Relaxed structures from a DFT study of an adlayer of atomic I on Si-terminated PtSi(011) (axes b < a < c)

They can include metastable forms and reference structures, such as a clean host or a free molecule. Learned potentials proposed many of the starting structures, and made any amorphous part.

A slab (I8Pt48Si48), relaxed in rev-vdW-DF2 with the first 48 atoms held:
104
Lattice="13.2958 0 0 -5.9615 11.8844 0 0 0 25" pbc="T T F"
Si 6.135 1.099 6
Si 12.101 1.52 6
Si 1.321 4.07 6
Si 7.286 4.491 6
Si -3.494 7.041 6
Si 2.472 7.462 6
Si 4.988 10.012 6
Si -2.342 10.433 6
Pt 3.877 0.831 6.859
Pt 8.06 2.352 6.859
Pt -0.938 3.802 6.859
Pt 3.245 5.323 6.859
Pt 7.544 6.773 6.859
Pt -1.569 8.294 6.859
Pt 2.729 9.744 6.859
Pt 6.912 11.265 6.859
Pt 10.164 0.376 7.21
Pt 1.167 1.826 7.21
Pt 5.35 3.347 7.21
Pt 9.648 4.797 7.21
Pt 0.535 6.318 7.21
Pt 4.834 7.768 7.21
Pt -4.279 9.289 7.21
Pt 0.019 10.739 7.21
Si 7.906 0.108 8.069
Si 10.422 2.658 8.069
Si 3.091 3.079 8.069
Si 5.607 5.629 8.069
Si -1.723 6.051 8.069
Si 0.793 8.601 8.069
Si 6.758 9.022 8.069
Si -4.021 11.572 8.069
Si 4.608 0.151 9.099
Si 7.124 2.701 9.099
Si -0.206 3.122 9.099
Si 2.31 5.672 9.099
Si 8.275 6.093 9.099
Si -2.505 8.643 9.099
Si 3.461 9.065 9.099
Si 5.977 11.615 9.099
Pt 0.567 0.984 9.958
Pt 4.866 2.433 9.958
Pt 9.049 3.955 9.958
Pt 0.051 5.405 9.958
Pt 4.234 6.926 9.958
Pt 8.533 8.376 9.958
Pt -0.58 9.897 9.958
Pt 3.719 11.347 9.958
Pt 6.941 0.47 10.266
Pt 11.177 1.959 10.266
Pt 2.127 3.441 10.266
Pt 6.363 4.93 10.267
Pt -2.687 6.412 10.266
Pt 1.548 7.901 10.267
Pt 5.794 9.383 10.266
Pt -3.266 10.872 10.266
Si 2.851 1.296 11.091
Si 8.935 1.644 11.09
Si -1.963 4.267 11.091
Si 4.12 4.615 11.09
Si 6.518 7.238 11.09
Si -0.694 7.587 11.09
Si 1.704 10.209 11.09
Si 7.788 10.558 11.09
Si -0.444 1.226 12.283
Si 5.536 1.639 12.283
Si 8.038 4.197 12.283
Si 0.721 4.61 12.283
Si 3.224 7.169 12.283
Si 9.203 7.581 12.283
Si -1.591 10.14 12.283
Si 4.388 10.552 12.283
Pt 10.514 0.979 13.066
Pt 1.549 2.409 13.067
Pt 5.699 3.95 13.066
Pt 10.03 5.38 13.067
Pt 0.885 6.922 13.066
Pt 5.216 8.351 13.067
Pt -3.929 9.893 13.066
Pt 0.402 11.322 13.067
Pt 3.579 0.436 13.185
Pt 7.84 1.909 13.185
Pt -1.235 3.407 13.185
Pt 3.025 4.88 13.185
Pt 7.246 6.378 13.185
Pt -1.789 7.851 13.185
Pt 2.432 9.349 13.185
Pt 6.693 10.822 13.185
Si 1.295 0.181 14.12
Si 3.822 2.725 14.12
Si 9.777 3.153 14.12
Si -0.993 5.697 14.12
Si 4.963 6.124 14.12
Si 7.489 8.668 14.12
Si 0.148 9.095 14.12
Si 2.675 11.639 14.12
I 0.575 0.504 16.462
I 4.432 2.228 16.462
I 9.058 3.476 16.462
I -0.382 5.199 16.462
I 4.243 6.447 16.462
I 8.1 8.17 16.462
I -0.571 9.418 16.462
I 3.286 11.142 16.462

A slab (I9Pt48Si48), relaxed in rev-vdW-DF2 with the first 48 atoms held:
105
Lattice="13.2958 0 0 -5.9615 11.8844 0 0 0 25" pbc="T T F"
Si 6.135 1.099 6
Si 12.101 1.52 6
Si 1.321 4.07 6
Si 7.286 4.491 6
Si -3.494 7.041 6
Si 2.472 7.462 6
Si 4.988 10.012 6
Si -2.342 10.433 6
Pt 3.877 0.831 6.859
Pt 8.06 2.352 6.859
Pt -0.938 3.802 6.859
Pt 3.245 5.323 6.859
Pt 7.544 6.773 6.859
Pt -1.569 8.294 6.859
Pt 2.729 9.744 6.859
Pt 6.912 11.265 6.859
Pt 10.164 0.376 7.21
Pt 1.167 1.826 7.21
Pt 5.35 3.347 7.21
Pt 9.648 4.797 7.21
Pt 0.535 6.318 7.21
Pt 4.834 7.768 7.21
Pt -4.279 9.289 7.21
Pt 0.019 10.739 7.21
Si 7.906 0.108 8.069
Si 10.422 2.658 8.069
Si 3.091 3.079 8.069
Si 5.607 5.629 8.069
Si -1.723 6.051 8.069
Si 0.793 8.601 8.069
Si 6.758 9.022 8.069
Si -4.021 11.572 8.069
Si 4.608 0.151 9.099
Si 7.124 2.701 9.099
Si -0.206 3.122 9.099
Si 2.31 5.672 9.099
Si 8.275 6.093 9.099
Si -2.505 8.643 9.099
Si 3.461 9.065 9.099
Si 5.977 11.615 9.099
Pt 0.567 0.984 9.958
Pt 4.866 2.433 9.958
Pt 9.049 3.955 9.958
Pt 0.051 5.405 9.958
Pt 4.234 6.926 9.958
Pt 8.533 8.376 9.958
Pt -0.58 9.897 9.958
Pt 3.719 11.347 9.958
Pt 6.953 0.463 10.285
Pt 11.166 1.961 10.315
Pt 2.124 3.442 10.256
Pt 6.367 4.925 10.273
Pt -2.688 6.411 10.267
Pt 1.552 7.926 10.288
Pt 5.798 9.373 10.267
Pt -3.265 10.873 10.272
Si 2.851 1.3 11.079
Si 8.93 1.634 11.127
Si -1.969 4.271 11.102
Si 4.118 4.622 11.08
Si 6.527 7.232 11.091
Si -0.697 7.594 11.083
Si 7.79 10.558 11.081
Si 1.709 10.223 11.17
Si 5.525 1.64 12.245
Si 4.394 10.539 12.22
Si -0.458 1.21 12.282
Si 8.039 4.206 12.282
Si 0.72 4.609 12.265
Si 3.23 7.181 12.283
Si 9.215 7.568 12.29
Si -1.608 10.12 12.273
Pt 1.536 2.407 13.039
Pt 0.34 11.272 13.014
Pt 5.68 3.946 13.065
Pt 10.043 5.365 13.066
Pt 0.907 6.925 13.058
Pt 5.225 8.339 13.059
Pt -3.927 9.884 13.064
Pt 3.564 0.438 13.173
Pt 10.514 0.917 13.171
Pt 7.854 1.976 13.191
Pt -1.227 3.389 13.183
Pt 3.017 4.886 13.166
Pt 7.247 6.368 13.187
Pt -1.77 7.84 13.183
Pt 6.702 10.813 13.176
Pt 2.489 9.369 13.288
Si 1.299 0.178 14.115
Si 3.789 2.728 14.097
Si -0.963 5.682 14.108
Si 4.961 6.118 14.114
Si 7.504 8.656 14.119
Si 0.205 9.072 14.131
Si 9.813 3.132 14.155
Si 3.274 11.293 14.553
I 7.192 0.664 15.607
I -0.161 5.141 16.389
I 0.665 0.524 16.472
I 4.174 2.435 16.535
I 9.389 3.668 16.543
I 4.25 6.448 16.453
I 8.111 8.164 16.464
I -0.619 9.236 16.47
I 4.395 10.585 16.66

A slab (I9Pt48Si48), relaxed in rev-vdW-DF2 with the first 48 atoms held:
105
Lattice="13.2958 0 0 -5.9615 11.8844 0 0 0 25" pbc="T T F"
Si 6.135 1.099 6
Si 12.101 1.52 6
Si 1.321 4.07 6
Si 7.286 4.491 6
Si -3.494 7.041 6
Si 2.472 7.462 6
Si 4.988 10.012 6
Si -2.342 10.433 6
Pt 3.877 0.831 6.859
Pt 8.06 2.352 6.859
Pt -0.938 3.802 6.859
Pt 3.245 5.323 6.859
Pt 7.544 6.773 6.859
Pt -1.569 8.294 6.859
Pt 2.729 9.744 6.859
Pt 6.912 11.265 6.859
Pt 10.164 0.376 7.21
Pt 1.167 1.826 7.21
Pt 5.35 3.347 7.21
Pt 9.648 4.797 7.21
Pt 0.535 6.318 7.21
Pt 4.834 7.768 7.21
Pt -4.279 9.289 7.21
Pt 0.019 10.739 7.21
Si 7.906 0.108 8.069
Si 10.422 2.658 8.069
Si 3.091 3.079 8.069
Si 5.607 5.629 8.069
Si -1.723 6.051 8.069
Si 0.793 8.601 8.069
Si 6.758 9.022 8.069
Si -4.021 11.572 8.069
Si 4.608 0.151 9.099
Si 7.124 2.701 9.099
Si -0.206 3.122 9.099
Si 2.31 5.672 9.099
Si 8.275 6.093 9.099
Si -2.505 8.643 9.099
Si 3.461 9.065 9.099
Si 5.977 11.615 9.099
Pt 0.567 0.984 9.958
Pt 4.866 2.433 9.958
Pt 9.049 3.955 9.958
Pt 0.051 5.405 9.958
Pt 4.234 6.926 9.958
Pt 8.533 8.376 9.958
Pt -0.58 9.897 9.958
Pt 3.719 11.347 9.958
Pt 6.954 0.458 10.27
Pt 11.176 1.958 10.272
Pt 2.132 3.447 10.277
Pt 6.356 4.94 10.264
Pt -2.692 6.411 10.251
Pt 1.543 7.898 10.252
Pt 5.786 9.379 10.271
Pt -3.272 10.869 10.257
Si 2.85 1.296 11.081
Si 8.936 1.645 11.088
Si -1.962 4.269 11.083
Si 4.112 4.626 11.117
Si 6.495 7.25 11.118
Si -0.71 7.598 11.071
Si 1.726 10.194 11.143
Si 7.782 10.559 11.085
Si -0.458 1.236 12.276
Si 5.515 1.637 12.267
Si 8.041 4.21 12.272
Si 0.735 4.608 12.28
Si 3.23 7.17 12.257
Si 9.187 7.592 12.28
Si -1.61 10.16 12.261
Si 4.377 10.565 12.311
Pt 5.694 3.94 13.02
Pt 10.038 5.397 13.036
Pt 0.862 6.93 12.995
Pt 10.499 0.988 13.082
Pt 1.54 2.426 13.066
Pt 5.231 8.341 13.105
Pt -3.94 9.911 13.051
Pt 0.386 11.349 13.052
Pt 3.553 0.444 13.175
Pt 7.822 1.934 13.164
Pt -1.235 3.413 13.178
Pt 3.037 4.914 13.247
Pt 7.235 6.366 13.188
Pt -1.805 7.865 13.172
Pt 6.685 10.836 13.179
Pt 2.429 9.373 13.317
Si 1.272 0.204 14.111
Si 3.808 2.736 14.109
Si 9.769 3.175 14.104
Si -0.994 5.709 14.091
Si 7.509 8.668 14.104
Si 0.075 9.147 14.085
Si 2.63 11.714 14.18
Si 4.982 6.052 14.258
I 3.281 8.237 15.693
I 4.412 1.801 16.33
I 0.451 0.555 16.42
I 9.154 3.794 16.412
I -0.277 5.221 16.408
I 8.228 8.341 16.442
I -0.577 9.382 16.456
I 2.958 11.803 16.633
I 5.402 5.531 16.688

A slab (I9Pt48Si48), relaxed in rev-vdW-DF2 with the first 48 atoms held:
105
Lattice="13.2958 0 0 -5.9615 11.8844 0 0 0 25" pbc="T T F"
Si 6.135 1.099 6
Si 12.101 1.52 6
Si 1.321 4.07 6
Si 7.286 4.491 6
Si -3.494 7.041 6
Si 2.472 7.462 6
Si 4.988 10.012 6
Si -2.342 10.433 6
Pt 3.877 0.831 6.859
Pt 8.06 2.352 6.859
Pt -0.938 3.802 6.859
Pt 3.245 5.323 6.859
Pt 7.544 6.773 6.859
Pt -1.569 8.294 6.859
Pt 2.729 9.744 6.859
Pt 6.912 11.265 6.859
Pt 10.164 0.376 7.21
Pt 1.167 1.826 7.21
Pt 5.35 3.347 7.21
Pt 9.648 4.797 7.21
Pt 0.535 6.318 7.21
Pt 4.834 7.768 7.21
Pt -4.279 9.289 7.21
Pt 0.019 10.739 7.21
Si 7.906 0.108 8.069
Si 10.422 2.658 8.069
Si 3.091 3.079 8.069
Si 5.607 5.629 8.069
Si -1.723 6.051 8.069
Si 0.793 8.601 8.069
Si 6.758 9.022 8.069
Si -4.021 11.572 8.069
Si 4.608 0.151 9.099
Si 7.124 2.701 9.099
Si -0.206 3.122 9.099
Si 2.31 5.672 9.099
Si 8.275 6.093 9.099
Si -2.505 8.643 9.099
Si 3.461 9.065 9.099
Si 5.977 11.615 9.099
Pt 0.567 0.984 9.958
Pt 4.866 2.433 9.958
Pt 9.049 3.955 9.958
Pt 0.051 5.405 9.958
Pt 4.234 6.926 9.958
Pt 8.533 8.376 9.958
Pt -0.58 9.897 9.958
Pt 3.719 11.347 9.958
Pt 6.948 0.461 10.315
Pt 11.176 1.957 10.266
Pt 2.128 3.443 10.273
Pt 6.365 4.927 10.256
Pt -2.666 6.428 10.289
Pt 1.537 7.908 10.285
Pt 5.789 9.386 10.273
Pt -3.277 10.871 10.266
Si 2.851 1.299 11.081
Si 8.942 1.641 11.102
Si -1.954 4.268 11.083
Si 4.124 4.617 11.079
Si 6.526 7.239 11.08
Si 1.698 10.201 11.126
Si 7.779 10.563 11.091
Si -0.683 7.596 11.169
Si 3.23 7.159 12.245
Si -1.604 10.139 12.221
Si -0.461 1.23 12.291
Si 5.529 1.619 12.282
Si 8.038 4.196 12.265
Si 0.711 4.585 12.273
Si 9.211 7.592 12.282
Si 4.396 10.556 12.282
Pt 5.703 3.938 13.039
Pt 0.867 6.843 13.015
Pt 10.494 0.983 13.065
Pt 1.54 2.407 13.065
Pt 10.023 5.401 13.058
Pt 5.222 8.331 13.065
Pt -3.944 9.895 13.059
Pt 3.567 0.44 13.176
Pt 7.821 1.909 13.184
Pt -1.254 3.418 13.183
Pt 3.034 4.868 13.174
Pt 7.256 6.372 13.166
Pt 2.486 9.391 13.19
Pt 6.684 10.819 13.187
Pt 0.346 11.294 13.172
Pt -1.796 7.912 13.288
Si 1.279 0.189 14.118
Si 3.816 2.727 14.115
Si 9.751 3.172 14.108
Si -1.039 5.735 14.131
Si 4.98 6.096 14.098
Si 7.485 8.663 14.114
Si 2.64 11.66 14.156
Si -0.428 9.475 14.554
I 1.61 8.211 15.607
I 8.909 3.646 16.39
I 0.568 0.509 16.464
I 4.409 2.312 16.472
I -0.524 5.074 16.471
I 4.547 6.306 16.536
I 8.1 8.175 16.453
I 3.312 11.522 16.542
I -1.564 10.156 16.66

A slab (I9Pt48Si48), relaxed in rev-vdW-DF2 with the first 48 atoms held:
105
Lattice="13.2958 0 0 -5.9615 11.8844 0 0 0 25" pbc="T T F"
Si 6.135 1.099 6
Si 12.101 1.52 6
Si 1.321 4.07 6
Si 7.286 4.491 6
Si -3.494 7.041 6
Si 2.472 7.462 6
Si 4.988 10.012 6
Si -2.342 10.433 6
Pt 3.877 0.831 6.859
Pt 8.06 2.352 6.859
Pt -0.938 3.802 6.859
Pt 3.245 5.323 6.859
Pt 7.544 6.773 6.859
Pt -1.569 8.294 6.859
Pt 2.729 9.744 6.859
Pt 6.912 11.265 6.859
Pt 10.164 0.376 7.21
Pt 1.167 1.826 7.21
Pt 5.35 3.347 7.21
Pt 9.648 4.797 7.21
Pt 0.535 6.318 7.21
Pt 4.834 7.768 7.21
Pt -4.279 9.289 7.21
Pt 0.019 10.739 7.21
Si 7.906 0.108 8.069
Si 10.422 2.658 8.069
Si 3.091 3.079 8.069
Si 5.607 5.629 8.069
Si -1.723 6.051 8.069
Si 0.793 8.601 8.069
Si 6.758 9.022 8.069
Si -4.021 11.572 8.069
Si 4.608 0.151 9.099
Si 7.124 2.701 9.099
Si -0.206 3.122 9.099
Si 2.31 5.672 9.099
Si 8.275 6.093 9.099
Si -2.505 8.643 9.099
Si 3.461 9.065 9.099
Si 5.977 11.615 9.099
Pt 0.567 0.984 9.958
Pt 4.866 2.433 9.958
Pt 9.049 3.955 9.958
Pt 0.051 5.405 9.958
Pt 4.234 6.926 9.958
Pt 8.533 8.376 9.958
Pt -0.58 9.897 9.958
Pt 3.719 11.347 9.958
Pt 6.954 0.457 10.27
Pt 11.176 1.958 10.273
Pt 2.132 3.447 10.277
Pt 6.356 4.94 10.264
Pt -2.692 6.411 10.251
Pt 1.543 7.898 10.252
Pt 5.786 9.379 10.27
Pt -3.273 10.87 10.258
Si 2.85 1.296 11.081
Si 8.936 1.645 11.089
Si -1.961 4.269 11.083
Si 4.112 4.628 11.116
Si 6.497 7.25 11.117
Si -0.71 7.598 11.071
Si 1.728 10.193 11.143
Si 7.782 10.56 11.085
Si -0.458 1.235 12.276
Si 5.514 1.636 12.266
Si 8.042 4.211 12.271
Si 0.735 4.609 12.281
Si 3.23 7.17 12.258
Si 9.188 7.592 12.28
Si -1.61 10.159 12.261
Si 4.378 10.565 12.311
Pt 5.695 3.939 13.018
Pt 10.039 5.398 13.035
Pt 0.863 6.932 12.995
Pt 10.499 0.989 13.083
Pt 1.54 2.427 13.066
Pt 5.232 8.338 13.106
Pt -3.94 9.91 13.052
Pt 0.385 11.348 13.051
Pt 3.551 0.444 13.175
Pt 7.82 1.935 13.164
Pt -1.235 3.414 13.178
Pt 3.038 4.913 13.247
Pt 7.236 6.366 13.189
Pt -1.804 7.865 13.172
Pt 6.684 10.836 13.179
Pt 2.431 9.376 13.318
Si 1.271 0.204 14.112
Si 3.809 2.735 14.108
Si 9.769 3.176 14.104
Si -0.994 5.709 14.091
Si 7.509 8.668 14.105
Si 0.077 9.147 14.085
Si 2.628 11.716 14.18
Si 4.985 6.05 14.255
I 3.296 8.251 15.692
I 4.419 1.797 16.326
I 0.454 0.557 16.421
I 9.155 3.803 16.41
I -0.272 5.221 16.407
I 8.223 8.341 16.445
I -0.573 9.377 16.458
I 2.947 11.816 16.633
I 5.395 5.532 16.687

A slab (I10Pt48Si48), relaxed in rev-vdW-DF2 with the first 48 atoms held:
106
Lattice="13.2958 0 0 -5.9615 11.8844 0 0 0 25" pbc="T T F"
Si 6.135 1.099 6
Si 12.101 1.52 6
Si 1.321 4.07 6
Si 7.286 4.491 6
Si -3.494 7.041 6
Si 2.472 7.462 6
Si 4.988 10.012 6
Si -2.342 10.433 6
Pt 3.877 0.831 6.859
Pt 8.06 2.352 6.859
Pt -0.938 3.802 6.859
Pt 3.245 5.323 6.859
Pt 7.544 6.773 6.859
Pt -1.569 8.294 6.859
Pt 2.729 9.744 6.859
Pt 6.912 11.265 6.859
Pt 10.164 0.376 7.21
Pt 1.167 1.826 7.21
Pt 5.35 3.347 7.21
Pt 9.648 4.797 7.21
Pt 0.535 6.318 7.21
Pt 4.834 7.768 7.21
Pt -4.279 9.289 7.21
Pt 0.019 10.739 7.21
Si 7.906 0.108 8.069
Si 10.422 2.658 8.069
Si 3.091 3.079 8.069
Si 5.607 5.629 8.069
Si -1.723 6.051 8.069
Si 0.793 8.601 8.069
Si 6.758 9.022 8.069
Si -4.021 11.572 8.069
Si 4.608 0.151 9.099
Si 7.124 2.701 9.099
Si -0.206 3.122 9.099
Si 2.31 5.672 9.099
Si 8.275 6.093 9.099
Si -2.505 8.643 9.099
Si 3.461 9.065 9.099
Si 5.977 11.615 9.099
Pt 0.567 0.984 9.958
Pt 4.866 2.433 9.958
Pt 9.049 3.955 9.958
Pt 0.051 5.405 9.958
Pt 4.234 6.926 9.958
Pt 8.533 8.376 9.958
Pt -0.58 9.897 9.958
Pt 3.719 11.347 9.958
Pt 6.943 0.459 10.26
Pt 11.183 1.956 10.281
Pt 2.135 3.433 10.296
Pt 6.359 4.957 10.347
Pt -2.686 6.402 10.26
Pt 1.554 7.898 10.281
Pt 5.802 9.375 10.296
Pt -3.27 10.899 10.347
Si 8.935 1.65 11.073
Si -1.956 4.264 11.082
Si 4.111 4.617 11.124
Si -0.693 7.592 11.073
Si 1.712 10.206 11.082
Si 7.778 10.559 11.124
Si 2.843 1.317 11.182
Si 6.51 7.26 11.183
Si 5.545 1.616 12.202
Si 0.729 4.591 12.249
Si 9.212 7.558 12.202
Si 4.396 10.533 12.249
Si -0.46 1.22 12.261
Si 8.031 4.187 12.283
Si 3.208 7.162 12.261
Si -1.598 10.129 12.282
Pt 10.031 5.359 13.04
Pt 0.401 11.302 13.04
Pt 10.5 0.959 13.063
Pt 1.486 2.324 13.056
Pt 0.871 6.901 13.063
Pt 5.153 8.266 13.056
Pt 7.844 1.899 13.163
Pt -1.243 3.398 13.177
Pt 5.714 3.881 13.159
Pt 3.069 4.963 13.205
Pt -1.785 7.841 13.163
Pt 2.424 9.341 13.177
Pt -3.915 9.823 13.159
Pt 6.736 10.905 13.205
Pt 3.647 0.434 13.27
Pt 7.314 6.376 13.271
Si 9.783 3.136 14.114
Si -1.005 5.684 14.102
Si 0.154 9.079 14.114
Si 2.662 11.626 14.101
Si 1.409 0.115 14.203
Si 5.077 6.058 14.203
Si 4.434 2.365 14.531
Si 8.102 8.307 14.532
I 2.371 3.638 15.565
I 6.038 9.58 15.564
I 9.141 3.489 16.466
I -0.601 5.379 16.54
I -0.49 9.432 16.465
I 3.066 11.32 16.54
I 1.213 0.269 16.692
I 5.526 1.682 16.655
I 4.878 6.213 16.692
I 9.192 7.624 16.657

A slab (I10Pt48Si48), relaxed in rev-vdW-DF2 with the first 48 atoms held:
106
Lattice="13.2958 0 0 -5.9615 11.8844 0 0 0 25" pbc="T T F"
Si 6.135 1.099 6
Si 12.101 1.52 6
Si 1.321 4.07 6
Si 7.286 4.491 6
Si -3.494 7.041 6
Si 2.472 7.462 6
Si 4.988 10.012 6
Si -2.342 10.433 6
Pt 3.877 0.831 6.859
Pt 8.06 2.352 6.859
Pt -0.938 3.802 6.859
Pt 3.245 5.323 6.859
Pt 7.544 6.773 6.859
Pt -1.569 8.294 6.859
Pt 2.729 9.744 6.859
Pt 6.912 11.265 6.859
Pt 10.164 0.376 7.21
Pt 1.167 1.826 7.21
Pt 5.35 3.347 7.21
Pt 9.648 4.797 7.21
Pt 0.535 6.318 7.21
Pt 4.834 7.768 7.21
Pt -4.279 9.289 7.21
Pt 0.019 10.739 7.21
Si 7.906 0.108 8.069
Si 10.422 2.658 8.069
Si 3.091 3.079 8.069
Si 5.607 5.629 8.069
Si -1.723 6.051 8.069
Si 0.793 8.601 8.069
Si 6.758 9.022 8.069
Si -4.021 11.572 8.069
Si 4.608 0.151 9.099
Si 7.124 2.701 9.099
Si -0.206 3.122 9.099
Si 2.31 5.672 9.099
Si 8.275 6.093 9.099
Si -2.505 8.643 9.099
Si 3.461 9.065 9.099
Si 5.977 11.615 9.099
Pt 0.567 0.984 9.958
Pt 4.866 2.433 9.958
Pt 9.049 3.955 9.958
Pt 0.051 5.405 9.958
Pt 4.234 6.926 9.958
Pt 8.533 8.376 9.958
Pt -0.58 9.897 9.958
Pt 3.719 11.347 9.958
Pt 6.946 0.467 10.287
Pt 11.156 1.96 10.313
Pt 2.132 3.435 10.293
Pt 6.367 4.924 10.272
Pt -2.686 6.414 10.271
Pt 1.554 7.922 10.273
Pt 5.818 9.39 10.284
Pt -3.28 10.879 10.284
Si 2.843 1.291 11.115
Si 8.921 1.641 11.125
Si -1.969 4.275 11.094
Si 4.125 4.62 11.091
Si 6.535 7.234 11.083
Si -0.692 7.594 11.078
Si 1.715 10.222 11.151
Si 7.797 10.568 11.162
Si -0.476 1.22 12.227
Si 5.532 1.647 12.247
Si -1.597 10.11 12.235
Si 4.417 10.555 12.229
Si 8.027 4.212 12.288
Si 0.714 4.601 12.268
Si 3.235 7.182 12.267
Si 9.208 7.552 12.282
Pt 0.914 6.92 13.03
Pt 5.226 8.365 13.047
Pt -3.941 9.82 13.007
Pt 0.354 11.256 13.002
Pt 1.494 2.397 13.12
Pt 5.669 3.952 13.064
Pt 10.036 5.37 13.062
Pt 3.612 0.48 13.182
Pt 10.498 0.929 13.164
Pt 7.848 1.972 13.193
Pt -1.239 3.403 13.18
Pt 3.004 4.891 13.165
Pt 7.236 6.381 13.183
Pt -1.761 7.833 13.181
Pt 2.496 9.365 13.255
Pt 6.709 10.882 13.288
Si 3.76 2.755 14.131
Si -0.971 5.696 14.108
Si 4.946 6.136 14.1
Si 7.462 8.697 14.126
Si 0.222 9.05 14.12
Si 9.798 3.151 14.157
Si 0.824 0.534 14.509
Si 3.184 11.334 14.511
I 7.115 0.732 15.616
I -3.103 11.112 15.604
I -0.201 5.277 16.413
I 4.122 6.565 16.388
I 9.373 3.691 16.544
I 7.976 8.042 16.468
I -0.179 1.354 16.638
I 4.112 2.686 16.604
I -0.13 9.165 16.594
I 4.26 10.569 16.625

A slab (I10Pt48Si48), relaxed in rev-vdW-DF2 with the first 48 atoms held:
106
Lattice="13.2958 0 0 -5.9615 11.8844 0 0 0 25" pbc="T T F"
Si 6.135 1.099 6
Si 12.101 1.52 6
Si 1.321 4.07 6
Si 7.286 4.491 6
Si -3.494 7.041 6
Si 2.472 7.462 6
Si 4.988 10.012 6
Si -2.342 10.433 6
Pt 3.877 0.831 6.859
Pt 8.06 2.352 6.859
Pt -0.938 3.802 6.859
Pt 3.245 5.323 6.859
Pt 7.544 6.773 6.859
Pt -1.569 8.294 6.859
Pt 2.729 9.744 6.859
Pt 6.912 11.265 6.859
Pt 10.164 0.376 7.21
Pt 1.167 1.826 7.21
Pt 5.35 3.347 7.21
Pt 9.648 4.797 7.21
Pt 0.535 6.318 7.21
Pt 4.834 7.768 7.21
Pt -4.279 9.289 7.21
Pt 0.019 10.739 7.21
Si 7.906 0.108 8.069
Si 10.422 2.658 8.069
Si 3.091 3.079 8.069
Si 5.607 5.629 8.069
Si -1.723 6.051 8.069
Si 0.793 8.601 8.069
Si 6.758 9.022 8.069
Si -4.021 11.572 8.069
Si 4.608 0.151 9.099
Si 7.124 2.701 9.099
Si -0.206 3.122 9.099
Si 2.31 5.672 9.099
Si 8.275 6.093 9.099
Si -2.505 8.643 9.099
Si 3.461 9.065 9.099
Si 5.977 11.615 9.099
Pt 0.567 0.984 9.958
Pt 4.866 2.433 9.958
Pt 9.049 3.955 9.958
Pt 0.051 5.405 9.958
Pt 4.234 6.926 9.958
Pt 8.533 8.376 9.958
Pt -0.58 9.897 9.958
Pt 3.719 11.347 9.958
Pt 6.954 0.461 10.284
Pt 11.169 1.96 10.294
Pt 2.143 3.456 10.273
Pt 6.358 4.933 10.288
Pt -2.694 6.414 10.273
Pt 1.544 7.925 10.284
Pt 5.805 9.366 10.313
Pt -3.264 10.874 10.271
Si 2.857 1.302 11.078
Si 8.934 1.636 11.115
Si -1.961 4.273 11.091
Si 6.523 7.226 11.125
Si -0.704 7.6 11.083
Si 7.798 10.555 11.095
Si 4.127 4.63 11.151
Si 1.708 10.222 11.162
Si 5.512 1.619 12.235
Si 8.046 4.198 12.246
Si 3.214 7.195 12.229
Si 4.398 10.522 12.227
Si -0.449 1.216 12.268
Si 0.728 4.626 12.267
Si 9.221 7.577 12.289
Si -1.619 10.13 12.282
Pt 1.535 2.433 13.029
Pt 5.66 3.877 13.002
Pt 0.893 6.936 13.046
Pt 0.342 11.279 13.009
Pt 10.527 0.925 13.12
Pt 10.045 5.354 13.064
Pt -3.941 9.892 13.061
Pt 3.55 0.45 13.18
Pt 7.864 1.959 13.183
Pt -1.216 3.393 13.165
Pt 7.297 6.413 13.193
Pt -1.781 7.843 13.184
Pt 5.179 8.316 13.162
Pt 6.691 10.818 13.18
Pt 3.012 4.944 13.255
Pt 2.478 9.39 13.288
Si 1.286 0.2 14.108
Si 3.748 2.769 14.121
Si 9.831 3.111 14.132
Si -0.973 5.687 14.101
Si 0.188 9.082 14.128
Si 7.477 8.685 14.157
Si 4.471 6.439 14.506
Si 3.199 11.375 14.507
I 7.08 0.725 15.603
I 6.524 5.2 15.619
I 0.564 0.698 16.413
I -0.219 5.142 16.388
I 8.156 8.547 16.542
I -0.623 9.247 16.472
I 4.005 2.507 16.595
I 9.615 3.39 16.605
I 3.301 7.06 16.617
I 4.379 10.849 16.639
